Relaxed structures from a DFT study of atomic Ir adsorbed on Al/Ir-terminated IrAl(110)

They can include metastable forms and reference structures, such as a clean host or a free molecule. Learned potentials proposed many of the starting structures, and made any amorphous part.

A slab (Al32Ir33), relaxed in rev-vdW-DF2 with the first 32 atoms held:
65
Lattice="10.4141 0 0 -3.4714 9.8185 0 0 0 20" pbc="T T F"
Ir 0.868 1.227 6
Al 3.471 1.227 6
Ir 6.075 1.227 6
Al 8.678 1.227 6
Al 0 3.682 6
Ir 2.603 3.682 6
Al 5.207 3.682 6
Ir 7.81 3.682 6
Ir -0.868 6.136 6
Al 1.736 6.136 6
Ir 4.339 6.136 6
Al 6.943 6.136 6
Al -1.736 8.591 6
Ir 0.868 8.591 6
Al 3.471 8.591 6
Ir 6.075 8.591 6
Al 0 0 8.126
Ir 2.603 0 8.126
Al 5.207 0 8.126
Ir 7.81 0 8.126
Ir -0.868 2.455 8.126
Al 1.736 2.455 8.126
Ir 4.339 2.455 8.126
Al 6.943 2.455 8.126
Al -1.736 4.909 8.126
Ir 0.868 4.909 8.126
Al 3.471 4.909 8.126
Ir 6.075 4.909 8.126
Ir -2.603 7.364 8.126
Al 0 7.364 8.126
Ir 2.603 7.364 8.126
Al 5.207 7.364 8.126
Ir 0.868 1.227 10.196
Ir 6.075 1.227 10.198
Ir 2.599 3.675 10.192
Ir 7.784 3.701 10.21
Ir -0.868 6.137 10.198
Ir 4.339 6.136 10.202
Ir 0.894 8.572 10.21
Ir 6.079 8.597 10.192
Al 3.472 1.209 10.252
Al 8.678 1.245 10.252
Al -0.017 3.676 10.252
Al 5.207 3.684 10.308
Al 1.738 6.137 10.308
Al 6.94 6.136 10.308
Al -1.719 8.597 10.252
Al 3.471 8.588 10.308
Ir 7.832 0.086 12.268
Ir 4.318 2.368 12.268
Ir 9.532 2.465 12.269
Ir 0.793 4.86 12.268
Ir 6.055 4.923 12.346
Ir 2.624 7.349 12.347
Ir -2.529 7.413 12.268
Ir -0.853 9.808 12.269
Al 0.04 0.056 12.548
Al 1.696 2.398 12.548
Al 6.923 2.506 12.514
Al 3.316 4.69 12.466
Al 8.622 4.911 12.514
Al 0.056 7.362 12.514
Al 5.361 7.582 12.466
Al 1.757 9.766 12.514
Ir 4.341 6.134 13.988

A slab (Al32Ir33), relaxed in rev-vdW-DF2 with the first 32 atoms held:
65
Lattice="10.4141 0 0 -3.4714 9.8185 0 0 0 20" pbc="T T F"
Ir 0.868 1.227 6
Al 3.471 1.227 6
Ir 6.075 1.227 6
Al 8.678 1.227 6
Al 0 3.682 6
Ir 2.603 3.682 6
Al 5.207 3.682 6
Ir 7.81 3.682 6
Ir -0.868 6.136 6
Al 1.736 6.136 6
Ir 4.339 6.136 6
Al 6.943 6.136 6
Al -1.736 8.591 6
Ir 0.868 8.591 6
Al 3.471 8.591 6
Ir 6.075 8.591 6
Al 0 0 8.126
Ir 2.603 0 8.126
Al 5.207 0 8.126
Ir 7.81 0 8.126
Ir -0.868 2.455 8.126
Al 1.736 2.455 8.126
Ir 4.339 2.455 8.126
Al 6.943 2.455 8.126
Al -1.736 4.909 8.126
Ir 0.868 4.909 8.126
Al 3.471 4.909 8.126
Ir 6.075 4.909 8.126
Ir -2.603 7.364 8.126
Al 0 7.364 8.126
Ir 2.603 7.364 8.126
Al 5.207 7.364 8.126
Ir 0.86 1.249 10.194
Al 3.471 1.227 10.248
Ir 6.083 1.205 10.194
Al 5.169 3.628 10.198
Ir 2.58 3.682 10.194
Ir 7.765 3.707 10.233
Ir 4.378 6.101 10.233
Ir -0.907 6.172 10.233
Al -1.698 8.645 10.198
Ir 0.891 8.591 10.194
Ir 6.121 8.566 10.233
Al 8.678 1.227 10.274
Al -0.031 3.703 10.26
Al 1.736 6.137 10.274
Al 3.502 8.569 10.26
Al 6.943 6.137 10.432
Ir 2.629 0.035 12.243
Ir 4.314 2.42 12.243
Ir -0.876 2.479 12.27
Ir 0.842 4.909 12.27
Ir 2.63 7.364 12.27
Ir 4.347 9.793 12.27
Ir 5.883 4.639 12.361
Ir -2.412 7.636 12.363
Al 5.204 0.003 12.511
Al -0.014 0.096 12.528
Al 6.957 2.359 12.527
Al 1.739 2.452 12.511
Al -1.719 4.896 12.548
Al 3.376 4.89 12.527
Al 0.095 7.383 12.528
Al 5.19 7.376 12.548
Ir 6.944 6.135 13.942
